Relaxed crystal structures

K2W2O7 (P21/c), relaxed in r2SCAN:
{"group": "P2_1/c", "cell": {"a": 3.899, "b": 13.695, "c": 6.003, "beta": 90.39}, "sites": [["K", "4e", 0.512, 0.1677, 0.8294], ["W", "4e", 0.0492, 0.0667, 0.2835], ["O", "2a", 0, 0, 0], ["O", "4e", 0.0039, 0.0819, 0.5884], ["O", "4e", 0.0047, 0.1879, 0.1884], ["O", "4e", 0.5102, 0.056, 0.2757]]}

In2W2O7 (P21/c), relaxed in r2SCAN:
{"group": "P2_1/c", "cell": {"a": 3.979, "b": 14.21, "c": 5.985, "beta": 89.69}, "sites": [["In", "4e", 0.6386, 0.1861, 0.7807], ["W", "4e", 0.0679, 0.0619, 0.279], ["O", "2a", 0, 0, 0], ["O", "4e", -0.0065, 0.0785, 0.5896], ["O", "4e", 0.0067, 0.1796, 0.1906], ["O", "4e", 0.5115, 0.0546, 0.2791]]}

In2W2O7 (Pbam), relaxed in r2SCAN:
{"group": "Pbam", "cell": {"a": 6.119, "b": 14.329, "c": 3.817}, "sites": [["In", "4h", 0.7644, 0.1699, 0.5], ["W", "4g", 0.2764, 0.0643, 0], ["O", "2a", 0, 0, 0], ["O", "4g", 0.5821, 0.0818, 0], ["O", "4g", 0.1882, 0.1798, 0], ["O", "4h", 0.2792, 0.0491, 0.5]]}

K2W2O7 (P21/c), relaxed in r2SCANh:
{"group": "P2_1/c", "cell": {"a": 3.891, "b": 13.683, "c": 5.987, "beta": 90.38}, "sites": [["K", "4e", 0.5123, 0.1676, 0.8289], ["W", "4e", 0.0502, 0.0666, 0.2833], ["O", "2a", 0, 0, 0], ["O", "4e", 0.0037, 0.0816, 0.5881], ["O", "4e", 0.0053, 0.1873, 0.1887], ["O", "4e", 0.5101, 0.0558, 0.2754]]}

K2W2O7 (Cmc21), relaxed in r2SCAN:
{"group": "Cmc2_1", "cell": {"a": 3.827, "b": 28.269, "c": 6.066}, "sites": [["K", "4a", 0, 0.5416, 0.76], ["K", "4a", 0, 0.6994, 0.0901], ["W", "4a", 0, 0.0883, 0.2121], ["W", "4a", 0, 0.1544, 0.6473], ["O", "4a", 0, 0.0295, 1.1197], ["O", "4a", 0, 0.1209, -0.0688], ["O", "4a", 0, 0.0816, 0.5141], ["O", "4a", 0, 0.1631, 0.3474], ["O", "4a", 0, 0.2124, 0.7515], ["O", "4a", 0, 0.5952, 0.2054], ["O", "4a", 0, 0.6471, 0.6576]]}

Na2W2O7 (Cmc21), relaxed in r2SCAN:
{"group": "Cmc2_1", "cell": {"a": 3.797, "b": 26.666, "c": 5.457}, "sites": [["Na", "4a", 0, 0.5505, 0.76], ["Na", "4a", 0, 0.715, 0.2124], ["W", "4a", 0, 0.0553, 0.2632], ["W", "4a", 0, 0.1595, 0.7381], ["O", "4a", 0, 0.0089, 1.0028], ["O", "4a", 0, 0.1085, 0.069], ["O", "4a", 0, 0.0899, 0.5657], ["O", "4a", 0, 0.1936, 0.4661], ["O", "4a", 0, 0.2099, 0.9492], ["O", "4a", 0, 0.5476, 0.286], ["O", "4a", 0, 0.647, 0.7624]]}

Na2W2O7 (Cmce), relaxed in r2SCAN:
{"group": "Cmce", "cell": {"a": 7.214, "b": 11.878, "c": 14.735}, "sites": [["Na", "8d", 0.2485, 0, 0], ["Na", "8f", 0, 0.3296, 0.3447], ["W", "8e", 0.25, 0.0874, 0.25], ["W", "8f", 0, 0.2476, 0.0848], ["O", "8f", 0, 0.3771, 0.0283], ["O", "8f", 0, 0.1396, 0.0021], ["O", "8f", 0, 0.1257, 0.2813], ["O", "16g", 0.2027, 0.2342, 0.1555], ["O", "16g", 0.202, -0.0047, 0.1612]]}

K2W2O7 (P21212), relaxed in r2SCAN:
{"group": "P2_12_12", "cell": {"a": 6.024, "b": 13.72, "c": 3.876}, "sites": [["K", "4c", 0.8293, 0.1667, 0.4993], ["W", "4c", 0.2827, 0.0672, 0.0219], ["O", "2a", 0, 0, -0.0206], ["O", "4c", 0.5865, 0.0823, -0.0142], ["O", "4c", 0.1877, 0.1883, -0.0145], ["O", "4c", 0.2746, 0.0555, 0.4892]]}

Na2W2O7 (P21/c), relaxed in r2SCAN:
{"group": "P2_1/c", "cell": {"a": 3.811, "b": 13.175, "c": 5.944, "beta": 90.97}, "sites": [["Na", "4e", 0.519, 0.1586, 0.7703], ["W", "4e", -0.0334, 0.0729, 0.2803], ["O", "2a", 0, 0, 0], ["O", "4e", 0.0112, 0.087, 0.5891], ["O", "4e", -0.0199, 0.1987, 0.1847], ["O", "4e", 0.4887, 0.0569, 0.2763]]}

Na2W2O7 (P21/c), relaxed in r2SCAN:
{"group": "P2_1/c", "cell": {"a": 6.948, "b": 13.269, "c": 6.942, "beta": 113.82}, "sites": [["Na", "4e", 0.0873, 0.1467, 0.4178], ["Na", "4e", 0.4111, 0.6511, 0.6083], ["W", "4e", 0.0912, 0.0743, 0.8749], ["W", "4e", 0.4114, 0.5698, 0.1374], ["O", "4e", 0.0169, 0.585, 0.4232], ["O", "4e", 0.1591, 0.5853, 0.8504], ["O", "4e", 0.1963, 0.1934, 0.8658], ["O", "4e", 0.2044, 0.0033, 0.6998], ["O", "4e", 0.3638, 0.6904, 0.2116], ["O", "4e", 0.3753, 0.0322, 0.114], ["O", "4e", 0.4304, 0.0864, 0.5177]]}

Cu2W2O7 (P21/c), relaxed in r2SCAN:
{"group": "P2_1/c", "cell": {"a": 7.204, "b": 13.068, "c": 7.047, "beta": 115.99}, "sites": [["Cu", "4e", 0.1704, 0.1663, 0.3282], ["Cu", "4e", 0.5963, 0.2459, 1.0885], ["W", "4e", 0.0872, 0.0704, 0.8726], ["W", "4e", 0.4055, 0.5529, 0.1414], ["O", "4e", -0.0057, 0.5829, 0.4091], ["O", "4e", 0.1625, 0.5852, 0.8474], ["O", "4e", 0.183, 0.1956, 0.8789], ["O", "4e", 0.2025, -0.0032, 0.7096], ["O", "4e", 0.4036, 0.6967, 0.1623], ["O", "4e", 0.3754, 0.029, 0.1123], ["O", "4e", 0.4111, 0.0776, 0.5064]]}

Sn2Ta2O7 (P21/c), relaxed in r2SCAN:
{"group": "P2_1/c", "cell": {"a": 6.966, "b": 15.739, "c": 7.54, "beta": 118.48}, "sites": [["Sn", "4e", 0.1786, 0.1637, 0.3116], ["Sn", "4e", 0.5779, 0.1358, 0.8194], ["Ta", "4e", 0.1218, 0.0397, 0.8709], ["Ta", "4e", 0.3861, 0.5576, 0.1211], ["O", "4e", -0.0315, 0.5766, 0.4279], ["O", "4e", 0.1573, 0.5766, 0.8462], ["O", "4e", 0.2809, 0.1241, 0.8358], ["O", "4e", 0.1793, -0.05, 0.7189], ["O", "4e", 0.5261, 0.661, 0.2113], ["O", "4e", 0.3909, -0.003, 0.1284], ["O", "4e", 0.3935, 0.0658, 0.5194]]}

Sr2Ta2O7 (Pnnm), relaxed in r2SCAN:
{"group": "Pnnm", "cell": {"a": 6.09, "b": 13.243, "c": 3.94}, "sites": [["Sr", "4g", 0.3509, 0.3607, 0], ["Ta", "4g", 0.2884, 0.0722, 0], ["O", "2a", 0, 0, 0], ["O", "4g", 0.1519, 0.1976, 0], ["O", "4g", 0.2309, 0.5565, 0], ["O", "4g", 0.3977, 0.9101, 0]]}

Li2W2O7 (P21/c), relaxed in r2SCAN:
{"group": "P2_1/c", "cell": {"a": 7.054, "b": 12.428, "c": 6.937, "beta": 115.13}, "sites": [["Li", "4e", 0.1511, 0.1454, 0.3719], ["Li", "4e", 0.6485, 0.1402, 0.802], ["W", "4e", 0.0975, 0.0768, 0.8763], ["W", "4e", 0.4075, 0.5738, 0.1388], ["O", "4e", 0.001, 0.59, 0.4148], ["O", "4e", 0.1652, 0.59, 0.8441], ["O", "4e", 0.1906, 0.2056, 0.8741], ["O", "4e", 0.2008, 0.0025, 0.6967], ["O", "4e", 0.3801, 0.7049, 0.2089], ["O", "4e", 0.3748, 0.0249, 0.1155], ["O", "4e", 0.43, 0.0908, 0.5129]]}
